Relaxed structures: MgS/MgSe on MgS0.5Se0.5(001)

Each layer is strained to the substrate's lattice, and an alloy is one quasirandom cell.

A superlattice of the two layers (12 Mg, 6 S and 6 Se atoms), relaxed in r2SCAN:
24
Lattice="4.0941 0 0 0 4.0941 0 0 0 34.6938" pbc="T T T"
Mg 0 0 0.729
S 2.047 0 2.096
Mg 2.047 2.047 3.456
S 0 2.047 4.814
Mg 0 0 6.173
S 2.047 0 7.533
Mg 2.047 2.047 8.893
S 0 2.047 10.254
Mg 0 0 11.616
S 2.047 0 12.978
Mg 2.047 2.047 14.341
S 0 2.047 15.707
Mg 0 0 17.079
Se 2.047 0 18.605
Mg 2.047 2.047 20.135
Se 0 2.047 21.667
Mg 0 0 23.199
Se 2.047 0 24.729
Mg 2.047 2.047 26.259
Se 0 2.047 27.789
Mg 0 0 29.317
Se 2.047 0 30.846
Mg 2.047 2.047 32.374
Se 0 2.047 33.899
